Relaxed structures from a DFT study of an O vacancy near the interface of amorphous HfO2 on amorphous In3GaZn2O8

They can include metastable forms and reference structures, such as a clean host or a free molecule. Learned potentials proposed many of the starting structures, and made any amorphous part.

A periodic cell (Ga10Hf40In30O159Zn20, charge +1, net moment 1 μB), relaxed in r2SCAN:
259
Lattice="11 0 0 0 11 0 0 0 26.6804" pbc="T T T"
O 7.908 0.933 -0.002
O 4.331 5.69 0.329
In 1.716 9.231 0.325
O 5.085 10.989 0.514
Ga 0.846 4.051 0.762
O 3.461 8.217 0.759
In 9.63 1.792 0.941
O 10.537 5.387 0.938
Zn 5.059 1.867 1.064
O 0.356 7.797 1.163
O 6.986 5.235 1.417
Zn 6.891 7.304 1.393
O 7.397 9.613 1.462
O 8.84 7.308 1.591
In 9.584 9.34 1.729
O 0.579 2.57 1.91
In 4.953 9.454 1.932
In 1.885 0.917 2.076
O 1.91 5.006 2.062
In 3.663 6.449 2.111
Zn 7.248 0.387 2.234
O 0.72 10.105 2.152
In 8.874 5.225 2.307
O 3.569 2.16 2.405
Ga 0.718 6.451 2.422
O 9.276 0.312 2.487
Zn 5.964 4.079 2.544
O 6.371 2.203 2.579
O 9.134 3.144 2.729
O 5.396 7.548 2.774
O 3.262 10.418 2.925
O 2.124 7.287 3.329
Zn 3.018 3.75 3.358
O 4.581 4.976 3.505
O 5.894 10.633 3.563
O 10.484 5.904 3.693
Zn 4.436 0.909 3.76
In 1.83 9.237 3.823
Zn 7.802 2.31 3.962
In 10.982 3.339 3.951
O 0.774 1.289 4.222
O 7.796 5.458 4.153
In 10.096 0.029 4.533
In 5.782 6.516 4.661
O 1.854 3.801 4.911
O 7.351 7.975 4.926
O 8.153 0.627 4.974
In 9.22 7.031 4.961
In 6.761 9.871 5.33
O 3.628 1.376 5.406
O 7.025 2.98 5.645
O 9.767 3.577 5.615
Ga 8.027 4.532 5.791
O 3.925 6.866 5.778
O 1.977 9.127 5.864
In 1.662 1.491 6.178
In 2.657 5.235 6.247
O 4.827 9.688 6.347
O 6.335 5.406 6.361
O 10.85 0.188 6.531
O 9.908 8.281 6.48
Ga 3.506 8.412 6.673
Ga 4.315 0.413 6.832
Zn 5.497 3.517 6.892
O 9.04 5.724 6.88
In 7.684 1.391 6.973
Zn 0.448 9.325 7.014
O 7.512 10.329 7.223
O 5.616 1.54 7.441
O 1.026 5.64 7.406
O 3.824 4.167 7.532
In 10.565 4.096 7.602
O 2.764 0.415 7.794
O 0.906 2.434 7.915
Ga 9.156 7.321 7.868
O 9.096 2.392 8.065
Zn 6.426 6.088 8.125
O 3.022 8.131 8.462
In 10.417 0.683 8.559
O 7.538 7.609 8.686
O 6.415 4.097 8.763
O 0.6 9.829 8.907
Zn 1.403 6.73 8.984
In 7.067 9.735 9.137
O 10.392 7.123 9.203
Zn 5.447 1.333 9.445
Zn 2.131 2.15 9.393
In 2.714 10.035 9.449
In 4.396 4.476 9.577
O 4.957 10.42 9.599
O 7.325 1.175 9.716
O 9.979 4.377 9.672
O 5.351 6.43 9.748
O 9.127 10.078 9.711
In 8.042 3.346 9.777
O 4.035 2.482 9.91
O 2.697 5.667 10.152
Ga 10.559 8.841 10.269
O 10.474 1.306 10.508
In 3.742 7.402 10.642
O 2.314 0.599 10.723
Ga 9.774 5.978 10.736
O 1.27 7.877 10.752
In 6.976 7.082 11.088
O 6.598 9.106 11.142
O 1.647 3.077 11.157
O 7.99 5.297 11.17
In 8.617 0.595 11.27
O 9.152 7.712 11.293
O 3.472 9.207 11.544
Ga 5.116 10.155 11.594
In 10.628 3.108 11.67
O 8.524 2.736 11.773
Zn 0.796 0.424 11.862
In 3.573 1.99 11.963
O 4.043 4.126 12.076
In 2.041 4.908 12.053
O 10.85 5.283 12.118
O 10.841 9.725 12.055
O 5.429 0.924 12.225
O 5.218 6.848 12.455
In 1.359 8.357 12.797
Zn 8.078 4.283 12.911
O 8.061 10.692 13.016
In 9.122 8.808 13.095
O 10.785 1.507 13.152
Ga 4.967 5.184 13.226
O 2.248 6.501 13.435
O 2.579 1.009 13.547
O 5.174 9.875 13.645
O 6.395 4.181 13.749
O 1.178 3.909 13.893
O 7.658 7.64 13.949
O 10.665 7.577 13.905
Zn 5.802 8.048 13.955
Hf 6.354 0.433 14.21
O 9.262 4.642 14.384
Hf 0.061 5.661 14.376
Zn 3.359 10.397 14.358
Zn 9.774 0.722 14.707
Hf 1.163 2.057 14.69
O 2.245 8.79 14.699
O 5.203 1.957 15.05
O 4.32 5.333 14.979
O 8.065 0.423 15.391
Hf 3.102 6.979 15.387
O 0.474 10.956 15.38
Zn 8.288 6.741 15.504
O 10.414 2.434 15.676
Hf 5.829 3.922 15.725
O 4.874 7.995 15.66
O 1.504 5.844 15.937
O 2.455 2.427 16.21
O 10.012 5.997 16.247
O 5.821 10.779 16.155
O 7.496 2.818 16.335
O 6.979 5.459 16.349
O 3.094 10.767 16.303
Hf 9.255 3.914 16.399
Hf 1.352 9.755 16.668
Hf 4.337 1.253 16.825
O 7.636 7.965 17.006
Hf 5.797 8.948 17.186
Hf 7.783 0.94 17.315
O 4.695 3.419 17.316
O 2.495 7.841 17.313
O 10.796 8.312 17.381
O 0.097 4.114 17.609
Hf 0.619 6.438 17.692
O 9.475 10.695 17.653
Hf 1.976 3.329 17.91
O 8.609 4.651 18.207
O 5.931 1.286 18.301
O 9.205 2.07 18.284
Hf 7.067 6.027 18.324
Hf 9.024 8.82 18.318
O 5.296 7.39 18.407
O 4.482 9.896 18.533
O 7.213 10.039 18.51
O 1.28 10.675 18.481
O 3.349 1.911 18.667
O 2.168 5.169 18.749
O 0.869 2.134 19.128
Hf 10.462 0.559 19.242
O 5.974 4.829 19.343
Hf 3.584 8.14 19.348
Hf 5.231 3.012 19.422
Hf 10.018 3.67 19.436
O 10.656 5.864 19.522
O 8.331 7.194 19.475
O 1.458 7.705 19.742
O 9.996 9.483 19.998
Hf 5.895 10.7 20.033
Hf 2.492 0.665 20.068
O 6.807 2.427 20.5
O 4.5 1.024 20.723
O 9.806 1.933 20.728
O 8.691 4.502 20.741
Hf 1.506 5.766 20.653
O 3.609 6.586 20.663
O 2.707 9.692 20.729
O 5.087 9.041 20.923
O 0.63 0.176 21.014
O 4.277 3.676 21.132
O 0.465 3.98 21.055
Hf 9.275 6.348 21.134
Hf 0.691 9.066 21.188
O 7.328 10.659 21.392
O 2.29 1.911 21.713
O 0.082 6.969 21.898
Hf 7.474 3.46 21.99
Hf 0.311 2.131 22.08
O 8.01 7.606 22.099
Hf 4.386 5.474 22.198
O 6.399 5.183 22.39
O 2.252 5.62 22.544
Hf 4.133 2.125 22.641
Hf 3.897 9.118 22.58
Hf 8.188 9.52 22.672
O 1.947 8.552 22.829
O 10.204 9.388 22.81
O 4.174 0.014 23.128
O 8.847 5.355 23.104
O 6.177 2.341 23.26
O 8.878 2.589 23.288
O 4.781 7.346 23.288
O 4.016 4.027 23.613
O 0.595 0.645 23.758
O 0.433 3.213 23.831
Hf 7.246 6.566 23.802
Hf 1.342 6.851 23.822
O 7.248 8.632 24.274
O 8.601 10.9 24.286
Hf 9.723 4.167 24.531
O 3.192 1.81 24.584
Hf 7.501 1.695 24.688
Hf 10.504 10.216 24.696
O 6.117 0.168 24.918
O 10.924 5.876 24.906
O 3.731 9.175 24.879
O 5.747 5.765 25.003
O 2.785 6.272 25.064
Hf 4.112 0.092 25.274
Hf 1.169 1.863 25.293
O 0.575 8.469 25.274
O 8.06 3.481 25.518
O 8.387 6.272 25.515
Hf 3.858 4.271 25.581
Hf 4.461 7.346 25.582
Hf 7.255 9.863 26.058
O 10.603 3.099 26.212
O 9.273 9.118 26.222
O 10.851 0.505 26.254
O 5.308 3.088 26.302
O 2.172 3.487 26.301
Zn 6.737 4.638 26.293
Hf 10.032 7.078 26.332
O 2.376 0.263 26.578
O 6.012 8.261 26.579

A periodic cell (Ga10Hf40In30O159Zn20, charge +1, net moment 1 μB), relaxed in r2SCAN:
259
Lattice="11 0 0 0 11 0 0 0 26.6804" pbc="T T T"
O 4.359 5.718 0.319
In 1.715 9.248 0.309
O 5.082 0.017 0.493
Ga 0.841 4.077 0.745
O 3.466 8.247 0.732
In 9.623 1.83 0.943
O 10.514 5.406 0.914
Zn 5.053 1.881 1.066
O 0.358 7.821 1.143
O 7.019 5.272 1.411
Zn 6.893 7.328 1.392
O 7.382 9.665 1.461
O 8.834 7.35 1.657
In 9.573 9.376 1.723
O 0.577 2.601 1.914
In 4.958 9.486 1.911
In 1.872 0.948 2.033
O 1.923 5.055 1.99
In 3.669 6.488 2.087
O 0.688 10.139 2.144
Zn 7.23 0.437 2.25
In 8.889 5.237 2.334
O 3.564 2.178 2.404
Ga 0.731 6.475 2.396
O 9.257 0.346 2.481
O 6.401 2.261 2.533
Zn 5.93 4.112 2.456
O 9.141 3.17 2.753
O 5.393 7.585 2.752
O 3.235 10.444 2.867
Zn 3.024 3.802 3.306
O 2.133 7.322 3.289
O 4.598 5.012 3.46
O 5.837 10.704 3.539
O 10.498 5.976 3.664
Zn 4.341 0.912 3.79
In 1.815 9.26 3.764
Zn 7.748 2.428 3.982
In -0.001 3.374 3.985
O 7.872 5.591 4.219
O 0.721 1.299 4.255
In 9.996 0.118 4.506
In 9.173 7.338 4.638
In 5.747 6.563 4.658
O 1.858 3.931 4.808
O 7.264 8.091 4.865
O 8.064 0.709 4.954
In 6.673 9.962 5.323
O 3.523 1.311 5.442
O 9.79 3.663 5.624
O 7.043 3.09 5.683
O 3.839 6.908 5.678
O 1.888 9.242 5.797
Ga 8.073 4.644 5.855
In 1.575 1.241 6.229
In 2.608 5.266 6.233
O 4.771 9.699 6.329
O 6.313 5.511 6.359
O 10.716 0.05 6.496
O 9.901 7.99 6.471
Ga 3.413 8.444 6.59
Ga 4.268 0.405 6.884
Zn 5.493 3.588 6.883
In 7.634 1.437 6.982
Zn 0.342 9.184 6.991
O 7.488 10.36 7.2
O 5.566 1.57 7.406
O 8.84 5.365 7.398
O 3.816 4.228 7.509
O 1.007 5.57 7.462
In 10.576 4.011 7.661
O 2.736 0.317 7.87
O 0.865 2.296 7.916
Ga 9.149 7.106 7.894
O 9.098 2.345 8.074
Zn 6.378 6.073 8.172
O 2.879 8.095 8.311
In 10.335 0.597 8.558
O 7.541 7.583 8.711
O 6.347 4.09 8.786
O 0.513 9.778 8.852
Zn 1.465 6.737 8.987
In 7.032 9.691 9.094
O 10.405 7.058 9.246
Zn 5.419 1.32 9.424
Zn 2.13 1.98 9.368
In 2.654 9.832 9.518
In 4.324 4.473 9.567
O 4.974 10.39 9.582
O 7.296 1.208 9.681
O 9.067 10.046 9.717
In 8.023 3.369 9.753
O 10.047 4.267 9.78
O 5.286 6.438 9.816
O 3.995 2.456 9.886
O 2.654 5.659 10.228
Ga 10.516 8.813 10.254
O 10.443 1.222 10.511
O 2.313 0.481 10.73
O 1.319 8.014 10.707
Ga 9.804 5.928 10.761
In 7.013 7.074 11.006
In 3.763 7.215 11.085
In 8.54 0.576 11.244
O 1.656 2.984 11.183
O 8.009 5.27 11.155
O 6.649 9.104 11.159
O 9.17 7.675 11.319
In 10.61 3.053 11.592
O 3.541 9.173 11.58
Ga 5.153 10.139 11.565
O 8.498 2.704 11.758
Zn 0.771 0.4 11.852
In 3.569 1.936 11.936
O 4.062 4.092 12.08
In 2.033 4.811 12.108
O 10.809 9.708 12.073
O 5.441 0.902 12.219
O 10.868 5.256 12.166
O 5.391 6.782 12.53
In 1.345 8.356 12.787
Zn 8.055 4.228 12.896
O 8.073 10.71 13.035
In 9.134 8.807 13.099
O 10.814 1.522 13.15
O 2.589 6.607 13.192
Ga 4.987 5.121 13.256
O 2.604 1.003 13.563
O 5.206 9.865 13.667
O 6.401 4.111 13.788
O 10.709 7.517 13.875
O 1.225 3.941 13.952
Zn 5.87 8.057 13.985
O 7.722 7.7 14.055
Hf 6.365 0.429 14.215
Zn 3.379 10.378 14.337
O 9.2 4.605 14.408
Hf 10.974 5.602 14.379
Zn 9.776 0.731 14.675
Hf 1.18 2.044 14.688
O 2.239 8.78 14.682
O 4.318 5.306 14.995
O 5.2 1.938 15.082
Hf 3.14 6.996 15.347
O 8.079 0.438 15.398
O 0.481 10.956 15.38
Zn 8.285 6.722 15.56
O 10.429 2.438 15.665
O 4.898 7.987 15.671
Hf 5.819 3.904 15.76
O 1.487 5.925 15.838
O 2.461 2.39 16.226
O 5.854 10.771 16.177
O 9.998 5.963 16.261
O 3.113 10.731 16.292
O 7.482 2.808 16.375
Hf 9.249 3.875 16.43
O 6.955 5.454 16.38
Hf 1.361 9.748 16.662
Hf 4.342 1.218 16.84
O 7.643 7.951 17.045
Hf 5.815 8.945 17.203
Hf 7.79 0.924 17.321
O 4.665 3.414 17.342
O 2.515 7.834 17.301
O 10.806 8.297 17.375
O 0.134 4.118 17.598
Hf 0.645 6.426 17.659
O 9.485 10.688 17.662
Hf 2.015 3.32 17.914
O 8.621 4.649 18.225
O 5.941 1.279 18.314
O 9.24 2.081 18.254
Hf 7.071 6.025 18.347
Hf 9.043 8.813 18.331
O 5.305 7.39 18.424
O 4.492 9.904 18.535
O 7.229 10.034 18.525
O 1.292 10.672 18.477
O 3.361 1.887 18.675
O 2.187 5.185 18.724
O 0.892 2.138 19.129
Hf 10.483 0.565 19.232
Hf 3.589 8.146 19.341
Hf 5.236 3.002 19.431
Hf 10.047 3.678 19.434
O 5.98 4.822 19.36
O 10.677 5.872 19.512
O 8.343 7.192 19.49
O 1.474 7.717 19.741
O 10.009 9.484 20.004
Hf 5.911 10.709 20.04
Hf 2.504 0.664 20.08
O 6.824 2.431 20.499
Hf 1.524 5.778 20.638
O 4.516 1.038 20.731
O 9.823 1.94 20.713
O 3.62 6.591 20.656
O 2.722 9.696 20.732
O 8.725 4.503 20.752
O 5.106 9.053 20.928
O 0.64 0.181 21.013
O 0.489 3.987 21.048
O 4.28 3.684 21.134
Hf 9.294 6.355 21.135
Hf 0.703 9.071 21.189
O 7.348 10.681 21.392
O 2.3 1.915 21.718
O 0.099 6.98 21.893
Hf 7.48 3.475 21.982
Hf 0.321 2.139 22.074
O 8.028 7.62 22.096
Hf 4.397 5.485 22.194
O 6.411 5.203 22.378
O 2.262 5.632 22.537
Hf 4.143 2.141 22.643
Hf 3.909 9.132 22.577
Hf 8.202 9.533 22.666
O 1.959 8.563 22.83
O 10.218 9.4 22.812
O 4.183 0.03 23.121
O 8.856 5.377 23.108
O 6.186 2.361 23.257
O 8.892 2.604 23.276
O 4.789 7.358 23.281
O 4.028 4.044 23.615
O 0.599 0.659 23.755
O 0.443 3.228 23.824
Hf 7.254 6.589 23.795
Hf 1.354 6.863 23.814
O 7.25 8.654 24.265
O 8.61 10.915 24.28
Hf 9.735 4.18 24.52
O 3.199 1.825 24.581
Hf 7.515 1.712 24.677
Hf 10.507 10.234 24.697
O 6.125 0.192 24.907
O 10.928 5.896 24.899
O 3.742 9.193 24.865
O 5.758 5.783 24.99
O 2.795 6.287 25.062
Hf 4.119 0.109 25.263
Hf 1.174 1.879 25.288
O 0.575 8.485 25.264
O 8.067 3.504 25.502
O 8.383 6.311 25.52
Hf 3.861 4.296 25.582
Hf 4.476 7.367 25.57
Hf 7.258 9.891 26.053
O 10.607 3.116 26.205
O 9.272 9.137 26.228
O 10.852 0.527 26.256
O 5.31 3.128 26.324
O 2.175 3.499 26.294
Zn 6.756 4.67 26.284
Hf 10.039 7.092 26.325
O 2.373 0.278 26.564
O 6.023 8.284 26.572
O 7.921 0.961 26.661

A periodic cell (Ga10Hf40In30O159Zn20, charge +2), relaxed in r2SCAN:
259
Lattice="11 0 0 0 11 0 0 0 26.6804" pbc="T T T"
O 5.22 3.268 0.045
O 6.072 8.384 0.002
O 4.464 5.793 0.3
In 1.804 9.347 0.338
O 5.006 10.976 0.492
Ga 0.868 4.136 0.686
O 3.481 8.206 0.681
In 9.633 1.832 0.928
O 10.599 5.538 0.921
Zn 4.635 1.749 1.036
O 0.337 8.089 1.288
O 7.056 5.227 1.384
Zn 6.882 7.237 1.385
O 8.809 7.325 1.645
O 7.526 9.88 1.555
In 9.553 9.329 1.836
In 4.892 9.385 1.81
O 1.982 5.111 1.894
O 0.489 2.864 2.022
Zn 5.697 4.001 1.957
In 3.68 6.472 2.069
O 10.271 0.267 2.296
In 8.882 5.215 2.333
Ga 0.726 6.488 2.344
In 1.417 1.056 2.442
O 3.273 2.081 2.426
O 2.219 10.164 2.402
Zn 6.946 0.418 2.451
O 6.034 2.15 2.745
O 8.987 3.108 2.718
O 5.408 7.546 2.74
Zn 2.973 3.852 3.25
O 4.63 4.928 3.324
O 2.139 7.218 3.326
O 5.384 10.524 3.528
O 10.537 5.87 3.635
Zn 4.458 1.245 3.788
Zn 7.612 2.484 3.948
O 10.336 9.065 3.919
In 10.95 3.59 4.035
In 1.526 9.011 3.973
O 7.912 0.459 4.321
O 7.936 5.564 4.258
O 0.58 1.449 4.384
In 9.924 0.126 4.543
In 5.785 6.452 4.598
In 9.21 7.336 4.67
O 1.885 3.934 4.821
O 7.25 8.039 4.852
In 6.563 9.894 5.232
O 3.427 1.132 5.353
O 7.128 2.943 5.743
O 9.804 3.727 5.702
O 3.898 6.844 5.723
Ga 8.076 4.588 5.895
O 1.909 9.083 5.954
In 1.539 1.324 6.271
In 2.613 5.247 6.261
O 6.287 5.37 6.314
O 4.794 9.621 6.435
O 10.694 0.045 6.507
O 9.896 7.932 6.523
Ga 3.472 8.338 6.699
Ga 4.198 0.325 6.844
Zn 5.453 3.543 6.872
Zn 0.287 9.171 7.036
O 7.503 10.409 7.04
In 7.519 1.452 7.242
O 5.433 1.552 7.374
O 3.784 4.175 7.535
O 8.739 5.334 7.497
O 0.995 5.598 7.463
In 10.566 4.049 7.728
O 2.674 0.323 7.837
Ga 9.115 7.093 7.927
O 0.848 2.335 7.96
O 9.11 2.369 8.125
Zn 6.439 6 8.12
O 3 8.048 8.478
In 10.349 0.606 8.576
O 7.492 7.609 8.655
O 6.348 3.991 8.76
O 0.523 9.768 8.883
Zn 1.401 6.705 9.029
In 7.01 9.697 9.003
O 10.372 7.054 9.266
Zn 5.339 1.288 9.433
Zn 2.069 2.062 9.442
O 7.243 1.11 9.545
In 2.632 9.92 9.499
O 4.919 10.366 9.526
In 4.346 4.435 9.586
O 5.36 6.356 9.745
O 9.055 10.046 9.656
In 8.05 3.455 9.774
O 10.074 4.292 9.826
O 3.961 2.445 9.907
O 2.677 5.648 10.204
Ga 10.504 8.815 10.277
O 10.42 1.232 10.53
O 2.28 0.521 10.746
In 3.787 7.338 10.694
O 1.274 7.935 10.734
Ga 9.813 5.961 10.808
In 6.999 7.094 11.035
O 6.603 9.112 11.069
In 8.497 0.573 11.186
O 1.639 3.02 11.203
O 8.009 5.293 11.153
O 9.144 7.704 11.326
O 3.501 9.165 11.54
Ga 5.126 10.132 11.556
O 8.452 2.697 11.726
In 10.6 3.062 11.654
Zn 0.75 0.403 11.882
In 3.567 1.955 11.968
O 4.066 4.1 12.065
In 2.05 4.854 12.101
O 10.814 9.704 12.061
O 5.444 0.906 12.154
O 10.873 5.273 12.185
O 5.267 6.837 12.439
In 1.362 8.348 12.795
Zn 8.107 4.248 12.912
O 8.034 10.698 12.973
In 9.131 8.826 13.121
O 10.805 1.532 13.171
Ga 4.995 5.17 13.206
O 2.309 6.513 13.41
O 2.611 1.001 13.567
O 5.196 9.876 13.62
O 6.424 4.178 13.737
O 1.234 3.922 13.943
O 10.684 7.574 13.915
Zn 5.825 8.049 13.943
O 7.681 7.665 13.981
Hf 6.382 0.427 14.189
O 9.279 4.629 14.39
Hf 0.078 5.658 14.391
Zn 3.393 10.381 14.353
Zn 9.809 0.745 14.717
Hf 1.205 2.059 14.702
O 2.262 8.789 14.695
O 5.239 1.96 15.033
O 4.359 5.335 14.961
O 8.101 0.405 15.37
Hf 3.14 6.981 15.369
O 0.51 10.965 15.377
Zn 8.322 6.741 15.51
O 10.458 2.438 15.695
Hf 5.868 3.926 15.713
O 4.906 8.004 15.652
O 1.542 5.866 15.936
O 5.858 10.778 16.135
O 2.506 2.427 16.215
O 7.534 2.814 16.32
O 10.041 5.993 16.255
O 3.133 10.765 16.297
Hf 9.289 3.911 16.411
O 7.017 5.456 16.355
Hf 1.388 9.761 16.658
Hf 4.377 1.252 16.808
O 7.679 7.968 17.013
Hf 5.844 8.955 17.172
Hf 7.834 0.944 17.296
O 4.74 3.432 17.31
O 2.544 7.853 17.316
O 10.839 8.316 17.375
O 0.151 4.132 17.613
O 9.529 10.702 17.644
Hf 0.666 6.449 17.692
Hf 2.032 3.345 17.906
O 8.649 4.652 18.221
O 5.984 1.296 18.278
O 9.259 2.082 18.265
Hf 7.107 6.036 18.324
Hf 9.072 8.829 18.314
O 5.335 7.395 18.393
O 4.534 9.911 18.522
O 7.267 10.054 18.498
O 1.333 10.684 18.476
O 3.401 1.923 18.658
O 2.225 5.187 18.752
O 0.926 2.147 19.123
Hf 10.52 0.57 19.226
Hf 3.62 8.155 19.304
Hf 5.278 3.016 19.395
Hf 10.077 3.679 19.428
O 6.017 4.841 19.356
O 10.712 5.88 19.527
O 8.38 7.201 19.47
O 1.498 7.718 19.737
O 10.049 9.489 19.999
Hf 5.966 10.723 20.021
Hf 2.552 0.676 20.058
O 6.866 2.434 20.472
O 4.569 1.058 20.698
O 9.862 1.944 20.708
Hf 1.568 5.782 20.652
O 3.657 6.633 20.667
O 2.772 9.697 20.715
O 8.774 4.523 20.756
O 5.177 9.065 20.901
O 0.692 0.19 21.004
O 0.53 3.994 21.049
O 4.333 3.696 21.122
Hf 9.346 6.375 21.117
Hf 0.75 9.083 21.182
O 7.395 10.7 21.398
O 2.357 1.923 21.71
Hf 7.533 3.469 21.948
O 0.152 6.982 21.909
Hf 0.368 2.144 22.062
O 8.077 7.657 22.076
Hf 4.466 5.496 22.166
O 6.484 5.207 22.354
Hf 3.977 9.109 22.53
Hf 4.204 2.169 22.61
O 2.327 5.632 22.55
Hf 8.255 9.559 22.674
O 2.017 8.564 22.827
O 10.275 9.408 22.823
O 4.236 0.027 23.061
O 8.93 5.424 23.116
O 8.983 2.616 23.232
O 4.903 7.34 23.243
O 6.26 2.359 23.25
O 4.149 4.076 23.63
O 0.646 0.68 23.733
Hf 7.31 6.623 23.736
O 0.523 3.244 23.814
Hf 1.415 6.872 23.813
O 7.281 8.684 24.281
O 8.69 10.923 24.286
Hf 9.834 4.189 24.476
Hf 7.623 1.715 24.629
O 3.328 1.88 24.561
Hf 10.595 10.244 24.702
O 3.868 9.158 24.785
O 6.203 0.232 24.942
O 10.983 5.921 24.919
O 5.851 5.808 24.983
O 2.894 6.297 25.059
Hf 4.174 0.09 25.15
Hf 1.272 1.863 25.277
O 0.628 8.48 25.305
O 8.124 3.522 25.443
O 8.43 6.382 25.522
Hf 4.579 7.387 25.537
Hf 3.908 4.353 25.59
Hf 7.351 9.956 26.086
O 10.924 0.564 26.246
O 10.654 3.148 26.213
Zn 6.982 4.825 26.202
O 9.309 9.171 26.241
O 2.399 0.208 26.259
O 2.221 3.524 26.268
Hf 10.072 7.164 26.323
O 7.981 1.01 26.628
